Relaxed point defects in P4GeBe2Si (I-42m)

Each is one defect in a periodic cell, named by the atoms that it adds and removes. Nearby atoms may have rearranged, and its site needn't be the most stable one. Unless it was free, the lattice is the bulk crystal's, which may come from another functional.

One P vacancy (Be12Ge6P23Si6, charge +1), loosely relaxed in r2SCAN:
47
Lattice="2.5742 -7.7226 -5.1447 2.5742 7.7226 -5.1447 7.7226 -2.5742 5.1447" pbc="T T T"
Be 5.149 -2.568 -7.756
Be 7.91 -0.219 -7.484
Be 4.931 2.761 -7.489
P 3.861 -3.913 -6.583
P 6.374 -1.287 -6.524
P 3.867 1.225 -6.529
Si 5.038 -5.253 -5.225
Ge 2.787 -7.503 -5.093
Ge 7.689 -2.641 -5.13
Si 5.149 -0.002 -5.131
Si 10.295 -0.032 -5.141
Ge 7.71 2.566 -5.116
Si 5.135 5.169 -5.135
P 6.303 -3.998 -3.759
P 11.637 -3.806 -3.765
P 3.887 -1.276 -3.776
P 9.021 -1.281 -3.75
P 6.395 1.248 -3.732
P 3.899 3.89 -3.75
Be 7.711 -5.165 -2.608
Be 5.134 -2.596 -2.606
Be 10.296 -2.589 -2.599
Be 2.575 -0.03 -2.62
Be 7.721 -0.012 -2.578
Be 5.142 2.579 -2.57
Be 10.291 2.599 -2.546
Be 7.748 5.143 -2.538
P 9.014 -8.957 -1.386
P 6.473 -6.453 -1.381
P 3.838 -3.819 -1.378
P 8.964 -3.842 -1.427
P 1.334 -1.278 -1.373
P 6.457 -1.337 -1.422
P 3.806 1.284 -1.426
P 8.98 1.322 -1.407
P 6.466 3.828 -1.401
Ge 10.295 -5.152 -0.038
Si 7.719 -2.579 -0.027
Ge 5.175 0.019 -0.03
Ge 10.276 0.011 0.01
Si 7.777 2.625 -0.015
P 8.981 -6.466 1.371
P 6.473 -3.824 1.389
P 3.851 -1.301 1.375
P 8.963 -1.33 1.381
P 6.485 1.357 1.356
Be 7.69 0.01 2.516

One P vacancy (Be12Ge6P23Si6, charge -1), loosely relaxed in r2SCAN:
47
Lattice="2.5742 -7.7226 -5.1447 2.5742 7.7226 -5.1447 7.7226 -2.5742 5.1447" pbc="T T T"
Ge 5.288 0.131 -10.016
Be 5.101 -2.606 -7.733
Be 7.817 -0.09 -7.652
Be 5.027 2.694 -7.627
P 6.381 -1.247 -6.58
P 3.888 1.228 -6.573
P 3.942 -3.957 -6.499
Ge 2.623 -2.579 -5.191
Ge 7.751 -2.558 -5.162
Si 5.15 -0.002 -5.158
Si 5.07 -5.255 -4.941
P 11.498 -3.951 -3.758
P 6.437 -3.855 -3.793
P 3.894 -1.243 -3.756
P 9.071 -1.22 -3.784
P 6.392 1.258 -3.757
P 3.889 3.882 -3.768
Be 7.731 -5.117 -2.615
Be 5.181 -2.566 -2.614
Be 10.284 -2.605 -2.619
Be 7.726 -0.002 -2.598
Be 5.121 2.565 -2.564
Be 10.3 2.587 -2.553
Be 7.73 5.15 -2.558
Be 2.567 -0.008 -2.548
P 9.016 -9.022 -1.37
P 6.472 -6.445 -1.435
P 3.843 -3.825 -1.428
P 8.981 -3.828 -1.401
P 1.277 -1.289 -1.361
P 6.466 -1.316 -1.403
P 3.788 1.347 -1.361
P 8.962 1.316 -1.409
P 6.467 3.819 -1.411
Si 7.757 -7.74 -0.058
Ge 5.142 -5.154 -0.01
Si 2.528 -2.572 -0.047
Si 7.725 -2.576 -0.012
Ge 5.126 0.014 -0.028
Ge 10.279 -0.002 -0.013
Si 7.702 2.557 0.013
P 8.989 -6.454 1.34
P 3.813 -1.329 1.347
P 6.463 -3.828 1.38
P 8.976 -1.326 1.395
P 6.45 1.29 1.394
Be 7.721 -0.01 2.594

One Be vacancy (Be11Ge6P24Si6, charge -2), loosely relaxed in r2SCAN:
47
Lattice="2.5742 -7.7226 -5.1447 2.5742 7.7226 -5.1447 7.7226 -2.5742 5.1447" pbc="T T T"
Be 5.151 -2.583 -7.726
P 3.941 1.284 -6.573
P 3.896 -3.9 -6.534
P 6.395 -1.248 -6.545
Si 5.098 0.01 -5.167
Ge 2.612 2.531 -5.173
Ge 2.628 -7.688 -5.122
Si 5.129 -5.192 -5.13
Ge 7.717 -2.563 -5.144
P 6.397 -3.895 -3.756
P 11.562 -3.88 -3.753
P 9.05 -1.246 -3.751
P 6.399 1.25 -3.764
P 3.904 3.892 -3.762
P 3.87 -6.35 -3.72
P 3.891 -1.274 -3.748
Be 5.13 -7.7 -2.61
Be 7.713 -5.141 -2.575
Be 2.575 -0.016 -2.577
Be 7.719 0.004 -2.582
Be 5.158 2.571 -2.586
Be 5.123 -2.599 -2.543
Be 10.313 -2.558 -2.547
P 8.977 -8.97 -1.381
P 6.452 -6.464 -1.405
P 3.779 -3.871 -1.428
P 8.98 -3.828 -1.394
P 1.322 -1.332 -1.394
P 6.47 -1.325 -1.395
P 3.841 1.32 -1.405
P 8.989 1.314 -1.397
P 6.476 3.834 -1.395
Si 7.735 -7.672 0.013
Ge 10.261 -5.189 0.032
Ge 5.117 -5.111 -0.033
Si 2.62 -2.598 -0.031
Si 7.724 -2.579 0.003
Ge 5.152 -0.001 -0.001
Si 7.742 2.576 -0.004
P 9 -6.516 1.425
P 6.468 -3.829 1.398
P 3.827 -1.309 1.402
P 8.978 -1.318 1.397
P 6.474 1.329 1.393
Be 7.739 -5.164 2.533
Be 5.159 -2.558 2.568
Be 7.723 -0.003 2.574

One Be vacancy (Be11Ge6P24Si6, charge -1, atomic moments summing to 0.6 μB), loosely relaxed in r2SCAN:
47
Lattice="2.5742 -7.7226 -5.1447 2.5742 7.7226 -5.1447 7.7226 -2.5742 5.1447" pbc="T T T"
Be 5.157 -2.573 -7.734
Be 7.68 0.043 -7.696
P 3.899 -3.89 -6.562
P 3.941 1.277 -6.569
P 6.39 -1.249 -6.536
Si 5.138 -5.152 -5.153
Si 5.1 0.011 -5.156
Ge 2.615 2.529 -5.167
Ge 7.72 -2.564 -5.143
P 3.838 -6.337 -3.768
P 6.398 -3.887 -3.753
P 11.555 -3.883 -3.755
P 6.398 1.248 -3.756
P 3.903 3.891 -3.761
P 3.893 -1.272 -3.742
P 9.047 -1.254 -3.746
Be 7.713 -5.143 -2.573
Be 2.573 -0.011 -2.573
Be 7.722 0.003 -2.576
Be 10.336 2.536 -2.552
Be 5.15 2.574 -2.579
Be 5.129 -2.593 -2.535
Be 10.313 -2.566 -2.537
P 8.977 -8.978 -1.408
P 6.454 -6.451 -1.392
P 3.79 -3.859 -1.42
P 8.969 -3.826 -1.398
P 1.34 -1.331 -1.39
P 6.47 -1.322 -1.395
P 3.836 1.314 -1.401
P 8.992 1.304 -1.388
P 6.47 3.832 -1.397
Si 7.726 -7.716 -0.004
Ge 10.293 -5.165 -0.001
Ge 5.111 -5.114 -0.018
Si 2.616 -2.6 -0.018
Si 7.725 -2.574 0.007
Ge 0.016 0.01 -0.006
Ge 5.155 0.002 0.001
Si 7.737 2.576 -0.007
P 9.035 -6.529 1.376
P 6.489 -3.852 1.399
P 3.81 -1.289 1.4
P 8.983 -1.319 1.399
P 6.472 1.332 1.391
Be 5.149 -2.568 2.574
Be 7.723 0 2.563

One Si vacancy (Be12Ge6P24Si5, charge -4), loosely relaxed in r2SCAN:
47
Lattice="2.5742 -7.7226 -5.1447 2.5742 7.7226 -5.1447 7.7226 -2.5742 5.1447" pbc="T T T"
Ge 5.148 -0.008 -10.255
Be 5.213 -2.571 -7.717
Be 7.716 -0.05 -7.697
Be 5.082 2.562 -7.691
P 6.381 -1.236 -6.566
P 3.911 1.203 -6.558
P 3.902 -3.869 -6.512
Ge 7.667 -2.509 -5.253
Ge 2.659 2.518 -5.257
Si 5.152 -5.153 -5.139
Ge 2.625 -2.493 -5.051
Si 10.269 0.002 -5.136
Si 5.154 5.127 -5.147
Ge 7.643 2.488 -5.031
P 6.403 -3.872 -3.766
P 9.009 -1.264 -3.783
P 6.339 1.163 -3.767
P 3.892 3.873 -3.773
P 3.897 -6.398 -3.723
P 11.536 -3.896 -3.72
P 3.932 -1.211 -3.734
Be 7.71 -5.132 -2.566
Be 5.095 -2.572 -2.58
Be 10.286 -2.507 -2.579
Be 2.58 -0.036 -2.601
Be 7.715 0.054 -2.602
Be 5.209 2.55 -2.615
P 8.983 -8.972 -1.381
P 6.452 -6.458 -1.376
P 3.845 -3.857 -1.367
P 8.994 -3.816 -1.394
P 1.321 -1.307 -1.384
P 6.495 -1.327 -1.415
P 3.828 1.323 -1.41
P 8.977 1.322 -1.374
P 6.47 3.82 -1.39
Si 7.75 -2.563 -0.003
Ge 5.165 -0.009 -0.029
Si 7.732 2.59 -0.01
P 8.972 -6.464 1.372
P 6.485 -3.817 1.379
P 3.843 -1.311 1.382
P 9.003 -1.289 1.374
P 6.474 1.327 1.392
Be 7.718 -5.146 2.569
Be 5.16 -2.582 2.57
Be 7.747 0.013 2.579

One Si vacancy (Be12Ge6P24Si5, charge -2, atomic moments summing to 1.1 μB), relaxed in r2SCAN:
47
Lattice="2.5742 -7.7226 -5.1447 2.5742 7.7226 -5.1447 7.7226 -2.5742 5.1447" pbc="T T T"
Ge 5.149 -0.005 -10.275
Be 5.157 -2.578 -7.726
Be 7.723 -0.009 -7.699
Be 5.136 2.568 -7.696
P 6.398 -1.269 -6.598
P 3.889 1.236 -6.589
P 3.892 -3.883 -6.523
Ge 7.673 -2.526 -5.192
Ge 2.635 2.534 -5.197
Si 5.154 -5.146 -5.144
Ge 2.627 -2.518 -5.079
Si 10.288 0 -5.133
Ge 7.664 2.509 -5.054
P 6.408 -3.883 -3.753
P 11.53 -3.903 -3.75
P 9.023 -1.255 -3.762
P 6.34 1.192 -3.764
P 3.902 3.888 -3.765
P 3.902 -6.397 -3.741
P 3.934 -1.218 -3.744
Be 7.717 -5.142 -2.559
Be 5.131 -2.564 -2.583
Be 10.284 -2.556 -2.578
Be 2.591 -0.011 -2.599
Be 7.712 0.031 -2.598
Be 5.182 2.568 -2.6
P 8.979 -8.976 -1.386
P 6.461 -6.459 -1.368
P 3.845 -3.838 -1.378
P 8.989 -3.831 -1.383
P 1.327 -1.314 -1.396
P 6.485 -1.319 -1.405
P 3.832 1.33 -1.406
P 8.976 1.314 -1.398
P 6.461 3.829 -1.403
Si 2.584 -2.579 -0.005
Si 7.735 -2.569 0
Ge 5.157 0.004 -0.019
Si 7.715 2.572 -0.018
P 8.981 -6.471 1.401
P 6.481 -3.823 1.387
P 3.839 -1.309 1.392
P 8.995 -1.304 1.384
P 6.469 1.323 1.398
Be 7.722 -5.15 2.572
Be 5.154 -2.578 2.568
Be 7.734 0.004 2.574

One Si vacancy (Be12Ge6P24Si5, charge -3, atomic moments summing to 0.5 μB), relaxed in r2SCAN:
47
Lattice="2.5742 -7.7226 -5.1447 2.5742 7.7226 -5.1447 7.7226 -2.5742 5.1447" pbc="T T T"
Ge 5.149 -0.007 -10.268
Be 5.174 -2.581 -7.726
Be 7.722 -0.02 -7.709
Be 5.128 2.578 -7.705
P 6.38 -1.241 -6.615
P 3.907 1.229 -6.613
P 3.891 -3.874 -6.517
Si 5.159 -5.146 -5.154
Ge 7.652 -2.506 -5.207
Ge 2.657 2.514 -5.197
Si 10.273 0.001 -5.135
Si 5.156 5.134 -5.146
Ge 2.632 -2.503 -5.044
Ge 7.656 2.502 -5.033
P 6.396 -3.875 -3.754
P 9.01 -1.255 -3.765
P 3.945 -1.2 -3.761
P 6.334 1.178 -3.787
P 3.908 3.881 -3.753
P 3.906 -6.39 -3.743
P 11.532 -3.905 -3.739
Be 7.711 -5.134 -2.558
Be 5.094 -2.562 -2.581
Be 10.28 -2.553 -2.578
Be 2.592 -0.048 -2.593
Be 7.703 0.049 -2.597
Be 5.212 2.554 -2.599
Be 10.294 2.571 -2.573
P 8.979 -8.972 -1.382
P 6.452 -6.457 -1.372
P 3.851 -3.846 -1.366
P 8.991 -3.83 -1.378
P 1.321 -1.315 -1.385
P 6.489 -1.326 -1.414
P 3.834 1.321 -1.411
P 8.986 1.305 -1.385
P 6.46 3.834 -1.386
Si 7.742 -2.563 0
Ge 5.164 -0.006 -0.026
Si 7.724 2.574 -0.014
P 8.969 -6.47 1.381
P 6.486 -3.817 1.387
P 3.843 -1.311 1.386
P 9.004 -1.308 1.39
P 6.467 1.327 1.397
Be 5.156 -2.58 2.572
Be 7.74 0.009 2.576

One Si vacancy (Be12Ge6P24Si5, charge -1, atomic moments summing to 1.6 μB), loosely relaxed in r2SCAN:
47
Lattice="2.5742 -7.7226 -5.1447 2.5742 7.7226 -5.1447 7.7226 -2.5742 5.1447" pbc="T T T"
Ge 5.148 0.003 -10.277
Be 5.149 -2.57 -7.705
Be 7.728 0 -7.699
Be 5.145 2.572 -7.699
P 6.429 -1.278 -6.581
P 3.886 1.261 -6.571
P 3.891 -3.892 -6.53
Ge 7.699 -2.551 -5.171
Ge 2.605 2.548 -5.18
Si 5.153 -5.146 -5.143
Ge 2.61 -2.543 -5.109
Si 10.298 0.002 -5.137
Ge 7.694 2.546 -5.119
P 6.413 -3.891 -3.752
P 11.543 -3.901 -3.75
P 9.04 -1.26 -3.756
P 6.386 1.237 -3.753
P 3.889 3.898 -3.766
P 3.902 -6.398 -3.74
P 3.905 -1.239 -3.73
Be 7.725 -5.147 -2.567
Be 5.155 -2.565 -2.592
Be 10.299 -2.574 -2.557
Be 2.576 0.005 -2.595
Be 7.718 -0.001 -2.598
Be 5.143 2.57 -2.603
Be 10.294 2.574 -2.572
Be 7.723 5.142 -2.577
P 8.975 -8.979 -1.391
P 6.472 -6.462 -1.383
P 3.838 -3.823 -1.396
P 8.983 -3.833 -1.387
P 1.321 -1.313 -1.395
P 6.481 -1.322 -1.401
P 3.825 1.325 -1.4
P 8.968 1.318 -1.404
P 6.465 3.819 -1.41
Si 2.58 -2.575 -0.006
Si 7.728 -2.576 -0.002
Ge 5.153 0 -0.012
Si 7.716 2.571 -0.01
P 8.98 -6.463 1.402
P 6.472 -3.829 1.394
P 3.834 -1.314 1.395
P 8.979 -1.308 1.387
P 6.469 1.319 1.395
Be 7.725 0.001 2.573

One Ge vacancy (Be12Ge5P24Si6, charge -4), loosely relaxed in r2SCAN:
47
Lattice="2.5742 -7.7226 -5.1447 2.5742 7.7226 -5.1447 7.7226 -2.5742 5.1447" pbc="T T T"
Be 5.095 -2.559 -7.744
P 6.421 -1.25 -6.558
P 3.893 1.256 -6.565
P 3.911 -3.91 -6.516
Si 5.152 -0.005 -5.174
Si 5.082 -5.218 -5.053
Ge 2.575 -2.594 -5.144
Ge 7.746 -2.563 -5.145
Ge 2.577 2.569 -5.142
P 3.842 -6.475 -3.801
P 6.41 -3.893 -3.764
P 11.58 -3.851 -3.773
P 3.909 -1.245 -3.76
P 9.06 -1.22 -3.764
P 6.404 1.257 -3.757
P 3.893 3.91 -3.763
Be 5.14 -7.673 -2.618
Be 2.628 -5.167 -2.632
Be 7.717 -5.152 -2.576
Be 5.153 -2.588 -2.571
Be 10.304 -2.612 -2.619
Be 7.735 0.01 -2.564
Be 5.136 2.583 -2.566
Be 2.563 -0.048 -2.538
P 8.986 -9.011 -1.385
P 6.47 -6.476 -1.378
P 3.818 -3.834 -1.385
P 8.971 -3.817 -1.384
P 1.306 -1.302 -1.392
P 6.469 -1.322 -1.377
P 3.815 1.327 -1.376
P 8.976 1.343 -1.372
P 6.48 3.836 -1.398
Si 7.791 -7.77 -0.098
Si 2.517 -2.52 -0.095
Ge 5.162 -5.131 -0.016
Si 7.725 -2.579 0.03
Ge 5.121 -0.002 0.022
Si 7.763 2.647 0.077
P 8.964 -6.482 1.377
P 6.461 -3.824 1.423
P 3.791 -1.339 1.372
P 8.975 -1.314 1.426
P 6.474 1.329 1.374
Be 7.783 -5.139 2.593
Be 5.14 -2.511 2.583
Be 7.662 -0.007 2.616

One Ge vacancy (Be12Ge5P24Si6, charge -2, atomic moments summing to 1 μB), loosely relaxed in r2SCAN:
47
Lattice="2.5742 -7.7226 -5.1447 2.5742 7.7226 -5.1447 7.7226 -2.5742 5.1447" pbc="T T T"
Be 5.114 -2.542 -7.757
P 6.405 -1.244 -6.556
P 3.897 1.257 -6.568
P 3.917 -3.884 -6.531
Ge 2.584 -2.571 -5.153
Ge 7.735 -2.556 -5.152
Si 5.145 0.006 -5.166
Si 5.122 5.158 -5.154
Si 5.115 -5.181 -5.073
Ge 2.582 2.567 -5.149
P 3.842 -6.449 -3.855
P 6.417 -3.875 -3.76
P 11.584 -3.861 -3.829
P 9.052 -1.239 -3.754
P 6.399 1.257 -3.75
P 3.899 -1.242 -3.745
P 3.887 3.89 -3.741
Be 5.114 -7.682 -2.623
Be 2.616 -5.169 -2.63
Be 7.72 -5.144 -2.578
Be 5.151 -2.577 -2.572
Be 10.326 -2.602 -2.63
Be 7.723 -0.001 -2.571
Be 5.142 2.573 -2.559
Be 2.565 -0.003 -2.534
Be 10.302 2.577 -2.548
Be 7.72 5.16 -2.541
P 8.962 -8.965 -1.393
P 6.461 -6.47 -1.412
P 3.818 -3.834 -1.406
P 8.982 -3.817 -1.4
P 1.34 -1.352 -1.401
P 6.463 -1.32 -1.378
P 3.825 1.329 -1.369
P 8.966 1.316 -1.38
P 6.471 3.816 -1.381
Si 7.751 -7.732 -0.022
Ge 5.146 -5.149 -0.013
Si 7.724 -2.58 0.014
Ge 5.127 -0.007 0.023
Si 7.753 2.6 0.061
P 8.987 -6.458 1.392
P 6.456 -3.831 1.405
P 3.809 -1.326 1.409
P 8.978 -1.314 1.41
P 6.462 1.306 1.404
Be 7.717 -0.003 2.615

One Ge vacancy (Be12Ge5P24Si6, charge -3, atomic moments summing to 0.5 μB), relaxed in r2SCAN:
47
Lattice="2.5742 -7.7226 -5.1447 2.5742 7.7226 -5.1447 7.7226 -2.5742 5.1447" pbc="T T T"
Be 5.088 -2.553 -7.746
P 6.415 -1.252 -6.567
P 3.9 1.256 -6.556
P 3.911 -3.901 -6.518
Si 5.16 -0.007 -5.171
Ge 2.579 2.58 -5.151
Si 5.087 -5.203 -5.053
Ge 2.578 -2.586 -5.142
Ge 7.732 -2.555 -5.145
P 3.828 -6.466 -3.824
P 6.413 -3.891 -3.758
P 11.598 -3.834 -3.806
P 3.906 -1.241 -3.755
P 9.065 -1.243 -3.75
P 6.395 1.265 -3.75
P 3.889 3.901 -3.741
Be 5.125 -7.676 -2.617
Be 2.631 -5.168 -2.612
Be 7.721 -5.153 -2.573
Be 5.148 -2.585 -2.573
Be 10.322 -2.621 -2.607
Be 7.727 0.003 -2.574
Be 2.567 -0.018 -2.547
Be 5.141 2.585 -2.545
P 8.969 -8.973 -1.433
P 6.48 -6.49 -1.394
P 3.815 -3.825 -1.381
P 8.975 -3.821 -1.384
P 1.32 -1.327 -1.438
P 6.463 -1.321 -1.382
P 3.813 1.328 -1.369
P 8.969 1.333 -1.387
P 6.483 3.832 -1.374
Si 7.779 -7.764 -0.04
Ge 5.16 -5.153 -0.022
Si 7.722 -2.577 0.019
Si 2.509 -2.531 -0.048
Ge 5.125 0 0.022
Si 7.78 2.631 0.081
P 8.983 -6.479 1.396
P 6.454 -3.831 1.407
P 3.793 -1.332 1.387
P 8.981 -1.308 1.41
P 6.47 1.328 1.38
Be 7.751 -5.149 2.578
Be 5.137 -2.548 2.585
Be 7.696 0.008 2.599

One Ge vacancy (Be12Ge5P24Si6, charge -1, atomic moments summing to 1.5 μB), relaxed in r2SCAN:
47
Lattice="2.5742 -7.7226 -5.1447 2.5742 7.7226 -5.1447 7.7226 -2.5742 5.1447" pbc="T T T"
Be 5.151 -2.554 -7.75
P 3.889 1.259 -6.551
P 3.9 -3.879 -6.55
P 6.409 -1.251 -6.547
Si 5.144 0 -5.157
Si 5.128 -5.163 -5.139
Ge 2.577 -2.574 -5.149
Ge 7.725 -2.571 -5.148
Ge 2.576 2.575 -5.143
P 3.886 -6.405 -3.78
P 6.405 -3.893 -3.751
P 11.548 -3.889 -3.762
P 9.038 -1.243 -3.753
P 6.4 1.256 -3.754
P 3.894 -1.249 -3.748
P 3.9 3.891 -3.748
Be 5.136 -7.721 -2.606
Be 2.566 -5.156 -2.613
Be 7.72 -5.148 -2.576
Be 5.145 -2.579 -2.576
Be 10.304 -2.571 -2.606
Be 7.717 0 -2.574
Be 5.148 2.572 -2.569
Be 2.566 -0.004 -2.545
Be 10.302 2.59 -2.547
Be 7.734 5.154 -2.543
P 8.971 -8.97 -1.384
P 6.46 -6.47 -1.409
P 3.822 -3.838 -1.41
P 8.978 -3.821 -1.398
P 1.343 -1.337 -1.396
P 6.462 -1.322 -1.389
P 3.832 1.322 -1.389
P 8.974 1.318 -1.393
P 6.468 3.825 -1.393
Si 7.741 -7.74 -0.022
Ge 5.147 -5.148 -0.008
Si 2.557 -2.561 -0.013
Si 7.724 -2.571 0.009
Ge 5.144 0.001 0.01
Si 7.742 2.59 0.017
P 8.969 -6.457 1.386
P 6.465 -3.83 1.397
P 3.829 -1.324 1.399
P 8.981 -1.314 1.407
P 6.469 1.32 1.404
Be 7.714 -0.01 2.603

One interstitial P atom (Be12Ge6P25Si6, charge +1), loosely relaxed in r2SCAN:
49
Lattice="2.5742 -7.7226 -5.1447 2.5742 7.7226 -5.1447 7.7226 -2.5742 5.1447" pbc="T T T"
Be 5.936 -2.587 -7.859
P 6.526 -1.203 -6.492
P 3.897 1.253 -6.545
P 3.515 -4.024 -6.318
Ge 7.798 -2.605 -5.156
Si 5.117 -0.02 -5.166
Si 5.166 -5.133 -5.148
Si 10.293 -0.032 -5.147
Ge 2.622 7.669 -5.136
P 4.212 3.774 -3.963
P 3.905 -6.402 -3.763
P 6.429 -3.869 -3.784
P 11.299 -3.815 -3.786
P 6.429 1.191 -3.789
P 9.045 -1.254 -3.736
P 3.88 -1.243 -3.733
Be 5.206 -7.698 -2.612
Be 2.573 -5.165 -2.593
Be 7.706 -5.147 -2.596
Be 5.185 -2.572 -2.635
Be 2.529 0.014 -2.594
Be 7.72 -0.019 -2.582
Be 5.198 2.481 -2.618
Be 10.241 2.565 -2.561
Be 7.687 5.091 -2.627
Be 10.225 -2.514 -2.482
P 3.925 -3.87 -1.513
P 3.774 1.346 -1.457
P 6.429 3.787 -1.478
P 8.901 -9.111 -1.358
P 6.509 -6.483 -1.412
P 8.917 -3.814 -1.383
P 1.328 -1.36 -1.423
P 6.44 -1.301 -1.42
P 8.954 1.318 -1.39
Si 2.732 -2.578 -0.154
Ge 5.089 0.013 -0.061
Si 7.613 2.526 -0.06
Ge 5.16 -5.189 -0.039
Si 7.664 -2.557 -0.012
Ge 10.283 0.01 -0.004
Ge 10.128 -5.069 0.142
P 3.843 -1.324 1.342
P 6.448 -3.854 1.371
P 8.942 -1.327 1.386
P 6.371 1.29 1.364
P 8.897 -6.503 1.465
P 9.229 1.936 2.067
Be 7.546 -0.135 2.543

One interstitial P atom (Be12Ge6P25Si6, charge +3), loosely relaxed in r2SCAN:
49
Lattice="2.5742 -7.7226 -5.1447 2.5742 7.7226 -5.1447 7.7226 -2.5742 5.1447" pbc="T T T"
Be 5.15 -2.553 -7.719
Be 7.692 0.03 -7.67
Be 5.107 2.581 -7.708
P 3.911 -3.839 -6.489
P 6.389 -1.247 -6.534
P 3.875 1.258 -6.532
Ge 7.637 2.59 -5.158
Si 5.138 5.12 -5.157
Si 5.128 -5.131 -5.118
Ge 7.684 -2.542 -5.118
Si 5.138 0.016 -5.146
Si 10.192 0.096 -5.086
Ge 2.649 7.657 -5.082
P 3.882 -6.386 -3.725
P 6.394 -3.883 -3.739
P 11.551 -3.888 -3.735
P 9.026 -1.253 -3.734
P 3.879 -1.222 -3.748
P 6.377 1.272 -3.736
P 3.877 3.92 -3.745
Be 7.689 -5.137 -2.566
Be 5.118 -2.57 -2.587
Be 10.314 -2.549 -2.595
Be 2.564 -0.008 -2.556
Be 7.714 0.033 -2.592
Be 5.119 2.597 -2.612
Be 10.31 2.584 -2.523
Be 7.594 5.079 -2.461
P 9.021 -3.861 -1.474
P 3.75 1.402 -1.461
P 6.431 -6.417 -1.388
P 3.805 -3.814 -1.418
P 1.343 -1.316 -1.39
P 6.46 -1.314 -1.439
P 8.962 1.336 -1.41
P 6.392 3.789 -1.343
P 8.944 -8.991 -1.247
Si 7.776 -2.623 -0.133
Ge 5.069 0.083 -0.137
Ge 10.282 -5.114 0.017
Ge 10.305 0.055 -0.031
Si 7.751 2.584 -0.001
P 8.995 -1.371 1.343
P 8.96 -6.436 1.4
P 6.516 -3.84 1.355
P 3.797 -1.251 1.36
P 6.415 1.337 1.361
P 6.46 -1.333 1.64
Be 7.775 0.104 2.67

One interstitial P atom (Be12Ge6P25Si6, charge -1), loosely relaxed in r2SCAN:
49
Lattice="2.5742 -7.7226 -5.1447 2.5742 7.7226 -5.1447 7.7226 -2.5742 5.1447" pbc="T T T"
Be 5.211 -2.559 -7.723
P 3.945 1.244 -6.551
P 4.058 -3.907 -6.466
P 6.469 -1.254 -6.526
Ge 2.704 -7.624 -5.153
Ge 2.649 -2.581 -5.171
Si 5.094 5.077 -5.185
Si 5.277 -5.143 -5.069
Ge 7.806 -2.562 -5.136
Si 5.187 -0.006 -5.144
Ge 7.705 2.565 -5.059
P 11.724 -3.788 -3.79
P 3.928 -1.252 -3.755
P 9.117 -1.231 -3.757
P 3.878 3.852 -3.762
P 4.014 -6.369 -3.706
P 6.502 -3.863 -3.718
P 6.381 1.245 -3.694
P 8.16 -7.032 -3.374
P 9.861 -5.813 -3.411
Be 5.203 -7.729 -2.572
Be 2.638 -5.15 -2.581
Be 5.188 -2.587 -2.59
Be 10.364 -2.579 -2.608
Be 2.58 0.007 -2.622
Be 7.757 0.002 -2.596
Be 5.159 2.579 -2.567
Be 7.682 -5.105 -2.497
P 9.06 1.322 -1.477
P 9.061 -8.906 -1.449
P 3.864 -3.843 -1.378
P 9.012 -3.82 -1.394
P 1.357 -1.312 -1.418
P 6.523 -1.343 -1.439
P 3.812 1.338 -1.446
P 6.523 3.862 -1.432
P 6.441 -6.422 -1.327
Ge 4.977 -0.171 -0.169
Si 7.959 2.724 -0.123
Si 7.78 -7.69 -0.021
Si 7.736 -2.567 0.012
Ge 10.309 -0.026 -0.028
P 3.738 -1.435 1.333
P 9.051 -6.452 1.383
P 6.484 -3.804 1.414
P 8.982 -1.303 1.379
Be 7.791 -5.128 2.517
Be 5.176 -2.521 2.529
Be 7.903 0.048 2.607

One interstitial P atom (Be12Ge6P25Si6, charge -3), loosely relaxed in r2SCAN:
49
Lattice="2.5742 -7.7226 -5.1447 2.5742 7.7226 -5.1447 7.7226 -2.5742 5.1447" pbc="T T T"
Be 5.231 -2.555 -7.708
P 6.474 -1.218 -6.518
P 3.963 1.27 -6.545
P 4.13 -3.907 -6.437
Ge 2.628 -2.581 -5.192
Si 5.071 5.064 -5.175
Ge 2.675 -7.611 -5.15
Si 5.34 -5.152 -5.097
Ge 7.802 -2.564 -5.145
Si 5.175 -0.007 -5.123
Ge 7.761 2.585 -5.079
P 11.695 -3.801 -3.753
P 9.13 -1.209 -3.781
P 3.872 3.843 -3.762
P 4.023 -6.357 -3.715
P 6.536 -3.884 -3.71
P 3.934 -1.261 -3.72
P 6.415 1.263 -3.71
P 9.665 -5.954 -3.396
Be 5.212 -7.713 -2.57
Be 2.656 -5.126 -2.571
Be 5.232 -2.596 -2.584
Be 10.358 -2.539 -2.585
Be 2.579 0.023 -2.617
Be 7.787 0.014 -2.603
Be 5.181 2.596 -2.583
Be 7.836 -5.075 -2.53
P 9.05 -8.875 -1.478
P 6.621 -1.379 -1.484
P 3.792 1.4 -1.502
P 6.512 -6.395 -1.394
P 3.894 -3.822 -1.37
P 1.355 -1.281 -1.406
P 9.052 1.344 -1.445
P 6.544 3.847 -1.408
P 9.01 -3.704 -1.347
Ge 4.812 -0.364 -0.339
Si 7.786 -7.667 -0.041
Si 7.749 -2.512 0.005
Ge 10.292 -0.034 -0.018
Si 7.899 2.679 -0.04
P 9.039 -6.451 1.415
P 6.504 -3.772 1.425
P 3.652 -1.518 1.428
P 8.972 -1.295 1.409
P 5.394 0.534 1.615
Be 7.786 -5.112 2.544
Be 5.17 -2.53 2.549
Be 7.958 0.07 2.673
